Relaxed point defects in NaBa2Y3Ag3Te9 (Cmcm)

Each is one defect in a periodic cell, named by the atoms that it adds and removes. Nearby atoms may have rearranged, and its site needn't be the most stable one. Unless it was free, the lattice is the bulk crystal's, which may come from another functional.

One Na vacancy (Ag12Ba8Na3Te36Y12), relaxed in r2SCAN:
71
Lattice="13.2583 0 0 -6.6291 7.6177 -11.4614 -13.2583 30.4708 -22.9228" pbc="T T T"
Ba -15.581 34.353 -31.519
Ba -10.935 34.353 -31.519
Te -6.629 32.59 -28.079
Te -15.462 32.554 -28.045
Te -11.055 32.554 -28.045
Te -8.703 29.203 -25.791
Te -4.556 29.203 -25.791
Te -13.258 29.274 -25.789
Ag -10.939 30.887 -25.797
Ag -2.319 30.887 -25.797
Ag -6.629 31.059 -25.805
Te -8.833 24.936 -23.531
Te -4.425 24.936 -23.531
Te -13.258 24.972 -23.498
Y -11.051 22.849 -22.911
Y -2.207 22.849 -22.911
Y 0 30.458 -22.913
Te -11.023 28.419 -22.331
Te -6.629 28.358 -22.323
Te -2.235 28.419 -22.331
Ba -10.991 19.112 -20.057
Ba -2.267 19.112 -20.057
Na -6.629 19.375 -20.057
Ag 0 22.271 -20.057
Ag -8.94 22.416 -20.057
Ag -4.318 22.416 -20.057
Te -11.162 24.086 -20.057
Te -6.629 24.058 -20.057
Te -2.097 24.086 -20.057
Te 0 20.72 -17.784
Te -8.828 20.751 -17.804
Te -4.43 20.751 -17.804
Y -8.835 15.252 -17.185
Y -4.424 15.252 -17.185
Y -6.629 22.845 -17.198
Y -2.207 22.849 -17.204
Y 2.207 22.849 -17.204
Te -2.201 17.335 -16.555
Te 2.201 17.335 -16.555
Te -6.629 17.379 -16.577
Te -4.556 13.968 -14.324
Te 0 14.038 -14.326
Te 4.556 13.968 -14.324
Ag -2.319 15.652 -14.318
Ag 2.319 15.652 -14.318
Ag -6.629 15.823 -14.31
Na 0 18.7 -14.328
Ba -4.359 18.989 -14.297
Ba 4.359 18.989 -14.297
Te -4.428 9.717 -12.098
Te 4.428 9.717 -12.098
Te 0 9.762 -12.076
Y -2.205 7.634 -11.469
Y 2.205 7.634 -11.469
Y 0 15.227 -11.455
Te 6.629 13.102 -10.869
Te -2.199 13.133 -10.85
Te 2.199 13.133 -10.85
Ag 0 7.057 -8.596
Ag -4.32 7.184 -8.596
Ag 4.32 7.184 -8.596
Te 6.629 8.82 -8.596
Te -2.088 8.898 -8.596
Te 2.088 8.898 -8.596
Te 0 5.505 -6.33
Te 4.394 5.565 -6.323
Te 8.864 5.565 -6.323
Y 6.629 7.605 -5.741
Na 0 3.464 -2.864
Ba 4.359 3.754 -2.895
Ba 8.899 3.754 -2.895
